Relaxed surfaces of PdRb8I6 (Pm-3m)

Miller indices refer to the conventional cell with roughly a = 8.7 Å. A slab's termination, or an adsorbate's site, needn't be the most stable one. Unless it was free, the lattice is the bulk crystal's, which may come from another functional.

A (110) slab (12 I, 2 Pd and 16 Rb atoms), relaxed in r2SCAN+rVV10 with the first 15 atoms held:
30
Lattice="8.7081 0 0 0 12.3151 0 0 0 25.393" pbc="T T F"
I 0 0 11.285
Rb 1.996 3.335 11.285
Rb 6.713 3.335 11.285
Pd 0 6.158 11.285
I 4.354 6.158 11.285
Rb 1.996 8.98 11.285
Rb 6.713 8.98 11.285
Rb 1.996 6.158 14.108
Rb 6.713 6.158 14.108
I 0 3.079 14.364
I 4.354 3.079 14.364
I 0 9.236 14.364
I 4.354 9.236 14.364
Rb 1.996 0 14.621
Rb 6.713 0 14.621
I 0 3.071 7.967
I 0 9.244 7.967
Rb 2.022 0 8.136
Rb 6.686 0 8.136
Rb 2.034 6.158 8.485
Rb 6.674 6.158 8.485
I 4.354 2.712 8.576
I 4.354 9.603 8.576
Pd 0 0 17.274
Rb 1.958 2.662 17.439
Rb 6.75 2.662 17.439
Rb 1.958 9.653 17.439
Rb 6.75 9.653 17.439
I 0 6.158 17.508
I 4.354 0 17.639

A (111) slab (36 I, 6 Pd and 48 Rb atoms), relaxed in r2SCAN+rVV10 with the first 36 atoms held:
90
Lattice="12.3151 0 0 0 21.3304 0 0 0 30.9828" pbc="T T F"
I 6.158 0 12.978
I 3.079 5.333 12.978
I 9.236 5.333 12.978
I 0 10.665 12.978
I 3.079 15.998 12.978
I 9.236 15.998 12.978
Rb 6.158 3.555 13.92
Rb 0 14.22 13.92
Rb 0 3.851 14.339
Rb 2.822 8.739 14.339
Rb 9.493 8.739 14.339
Rb 6.158 14.517 14.339
Rb 3.335 19.405 14.339
Rb 8.98 19.405 14.339
I 3.079 1.778 15.491
I 9.236 1.778 15.491
Pd 0 7.11 15.491
I 6.158 7.11 15.491
I 3.079 12.443 15.491
I 9.236 12.443 15.491
I 0 17.775 15.491
Pd 6.158 17.775 15.491
Rb 2.822 5.481 16.644
Rb 9.493 5.481 16.644
Rb 0 10.369 16.644
Rb 3.335 16.146 16.644
Rb 8.98 16.146 16.644
Rb 6.158 21.034 16.644
Rb 0 0 17.063
Rb 6.158 10.665 17.063
I 0 3.555 18.005
I 3.079 8.888 18.005
I 9.236 8.888 18.005
I 6.158 14.22 18.005
I 3.079 19.553 18.005
I 9.236 19.553 18.005
I 9.294 12.2 7.647
I 0.173 17.801 7.706
I 3.126 1.8 7.806
Rb 0.299 21.167 8.705
Rb 10.096 15.476 8.758
Rb 6.379 10.765 8.854
Rb 3.52 4.96 9.242
Rb 12.263 11.103 9.241
Rb 6.077 0.488 9.279
Rb 2.703 15.899 9.292
Rb 9.018 5.156 9.401
I 3.401 9.012 10.344
I 12.206 3.381 10.525
Pd 6.331 3.688 10.515
I 9.463 19.903 10.527
I 9.005 8.841 10.558
I 6.033 13.919 10.555
Pd 0.199 14.076 10.58
I 3.012 19.617 10.678
Rb 9.461 12.626 11.531
Rb 12.267 17.545 11.529
Rb 3.238 1.856 11.6
Rb 9.059 1.89 11.835
Rb 6.149 6.877 11.807
Rb 2.894 12.544 11.815
Rb 12.309 7.102 12.036
Rb 6.18 17.767 11.997
Rb 12.309 7.118 18.947
Rb 6.18 17.783 18.986
Rb 9.059 12.33 19.147
Rb 2.894 1.676 19.168
Rb 6.149 7.344 19.176
Rb 3.238 12.364 19.383
Rb 9.461 1.595 19.452
Rb 12.267 18.005 19.454
I 3.012 15.933 20.305
Pd 0.199 0.144 20.403
I 6.033 0.302 20.428
I 9.005 5.379 20.424
Pd 6.331 10.533 20.468
I 12.206 10.839 20.458
I 9.463 15.647 20.456
I 3.401 5.208 20.639
Rb 9.018 9.064 21.582
Rb 12.263 3.117 21.741
Rb 3.52 9.26 21.74
Rb 6.077 13.732 21.704
Rb 2.703 19.652 21.69
Rb 6.379 3.455 22.129
Rb 10.096 20.075 22.225
Rb 0.299 14.384 22.278
I 3.126 12.42 23.177
I 9.294 2.02 23.335
I 0.173 17.75 23.277

A (110) slab (12 I, 2 Pd and 16 Rb atoms), relaxed in r2SCAN+rVV10 with the first 8 atoms held:
30
Lattice="8.7081 0 0 0 12.3151 0 0 0 28.2151" pbc="T T F"
Rb 1.996 6.158 13.851
Rb 6.713 6.158 13.851
I 0 3.079 14.108
I 4.354 3.079 14.108
I 0 9.236 14.108
I 4.354 9.236 14.108
Rb 1.996 0 14.364
Rb 6.713 0 14.364
I 0 8.827 7.803
I 4.354 3.149 8.239
Rb 2.034 5.936 8.243
Rb 6.674 5.936 8.243
Pd 0 5.857 10.933
I 4.354 6.494 10.934
Rb 1.845 9.086 10.94
Rb 6.863 9.086 10.94
Rb 2.092 3.144 11.091
Rb 6.616 3.144 11.091
I 0 0.028 11.154
I 0 6.185 17.061
Rb 2.092 9.302 17.124
Rb 6.616 9.302 17.124
I 4.354 0.336 17.281
Rb 1.845 2.928 17.276
Rb 6.863 2.928 17.276
Pd 0 12.015 17.282
I 4.354 9.307 19.976
Rb 2.034 12.094 19.972
Rb 6.674 12.094 19.972
I 0 2.669 20.412

A (211) slab (18 I, 3 Pd and 24 Rb atoms), relaxed in r2SCAN+rVV10 with the first 15 atoms held:
45
Lattice="12.3151 0 0 0 15.0828 0 0 0 25.2322" pbc="T T F"
Rb 6.158 8.903 11.505
Rb 0 1.571 11.801
Pd 0 5.028 11.801
I 6.158 5.028 11.801
Rb 0 8.484 11.801
I 6.158 12.569 11.801
Rb 6.158 1.152 12.098
Rb 2.822 6.18 13.431
Rb 9.493 6.18 13.431
I 3.079 2.514 13.579
I 9.236 2.514 13.579
I 3.079 10.055 13.579
I 9.236 10.055 13.579
Rb 3.335 13.931 13.727
Rb 8.98 13.931 13.727
Rb 6.158 7.919 7.517
I 0 2.885 7.984
Rb 0 14.355 8.071
Pd 6.158 10.79 8.41
Rb 6.158 13.873 8.365
Rb 0 6.474 8.554
I 0 10.785 8.83
I 3.21 7.453 9.734
I 9.105 7.453 9.734
Rb 3.347 11.155 9.89
Rb 8.969 11.155 9.89
I 2.989 15.013 10.023
I 9.326 15.013 10.023
Rb 2.799 3.834 10.21
Rb 9.516 3.834 10.21
Rb 6.158 3.635 15.243
Rb 0 3.973 15.227
I 0 15.047 15.162
Pd 6.158 0.214 15.305
I 0 7.736 15.519
Rb 0 11.454 15.507
Rb 6.158 12.064 15.598
Rb 3.383 0.928 16.986
Rb 8.932 0.928 16.986
I 3.307 5.057 16.99
I 9.008 5.057 16.99
Rb 3 8.638 17.105
Rb 9.315 8.638 17.105
I 3.014 12.246 17.363
I 9.301 12.246 17.363

A (221) slab (24 I, 4 Pd and 32 Rb atoms), relaxed in r2SCAN+rVV10 with the first 25 atoms held:
60
Lattice="12.3151 0 0 6.1575 18.4726 0 0 0 28.5992" pbc="T T F"
Rb 6.158 7.098 11.941
Rb 8.98 16.249 12.183
Rb 15.651 16.249 12.183
Rb 12.315 6.927 12.425
I 0 0 12.969
I 3.079 9.236 12.969
I 9.236 9.236 12.969
Rb 6.158 11.545 13.513
Rb 2.822 2.224 13.755
Rb 9.493 2.224 13.755
Rb 12.315 11.374 13.997
I 6.158 4.105 14.421
Pd 12.315 4.105 14.421
I 9.236 13.341 14.421
I 15.394 13.341 14.421
Rb 6.158 15.308 14.844
Rb 2.822 5.986 15.086
Rb 9.493 5.986 15.086
Rb 12.315 15.137 15.328
I 12.315 8.21 15.872
I 9.236 17.446 15.872
I 15.394 17.446 15.872
Rb 12.315 1.283 16.416
Rb 9.493 10.434 16.658
Rb 15.137 10.434 16.658
Rb 3.342 3.999 8.04
Rb 8.973 3.999 8.04
I 12.315 5.998 8.443
Pd 6.158 5.614 8.678
Rb 3.577 7.796 9.134
Rb 8.738 7.796 9.134
Rb 6.158 17.266 9.557
I 6.158 10.224 9.812
I 3.046 0.925 9.999
I 9.27 0.925 9.999
Rb 6.158 3.045 10.878
Rb 8.847 12.497 10.877
Rb 15.783 12.497 10.877
Rb 12.315 3.154 11.123
I 12.315 14.189 11.35
Pd 6.158 14.503 11.37
I 3.094 5.103 11.476
I 9.221 5.103 11.476
Rb 6.158 0.845 17.145
I 6.158 12.247 17.132
Pd 12.315 12.336 17.266
I 3.104 3.054 17.463
I 9.211 3.054 17.463
Rb 12.315 5.12 17.785
Rb 9.461 14.208 17.998
Rb 15.169 14.208 17.998
Rb 6.158 5.012 18.108
I 3.499 7.404 18.435
I 8.816 7.404 18.435
I 12.315 16.333 19.031
Rb 12.315 9.536 19.286
Rb 6.158 9.762 19.823
I 9.326 11.425 20.41
I 15.304 11.425 20.41
Rb 12.315 13.255 20.683

A (210) slab (18 I, 3 Pd and 24 Rb atoms), relaxed in r2SCAN+rVV10 with the first 17 atoms held:
45
Lattice="8.7081 0 0 0 19.4719 0 0 0 27.5831" pbc="T T F"
Rb 1.996 8.681 11.844
Rb 6.713 8.681 11.844
I 0 1.947 12.574
I 0 11.683 12.574
I 4.354 11.683 12.574
Rb 1.996 14.685 13.305
Rb 6.713 14.685 13.305
Rb 1.996 5.111 13.629
Rb 6.713 5.111 13.629
Pd 0 7.789 14.522
I 4.354 7.789 14.522
I 0 17.525 14.522
I 4.354 17.525 14.522
Rb 1.996 10.466 15.414
Rb 6.713 10.466 15.414
Rb 1.996 0.892 15.739
Rb 6.713 0.892 15.739
Rb 2.007 17.115 8.167
I 8.676 0.504 8.32
I 0.003 10.084 8.835
I 4.246 0.51 9.495
Rb 1.994 3.201 9.504
Rb 6.627 3.125 9.595
Rb 6.907 13.09 9.671
Rb 2.126 12.776 9.829
I 4.383 15.539 10.47
Pd 0.29 15.51 10.627
I 8.68 5.883 10.668
I 4.335 5.542 10.927
Rb 6.921 18.097 10.914
Rb 2.059 18.358 11.712
I 4.352 3.747 16.642
I 0.012 3.893 16.703
I 8.554 13.422 16.993
Rb 6.589 6.813 17.187
Rb 2.111 6.879 17.242
Rb 1.944 16.831 17.522
Rb 6.729 16.846 17.506
I 4.512 9.917 18.261
Pd 8.706 19.402 18.272
I 4.341 19.166 18.7
Rb 2.012 2.244 19.282
Rb 6.683 2.245 19.272
Rb 7.763 10.699 19.556
I 8.654 7.346 20.051
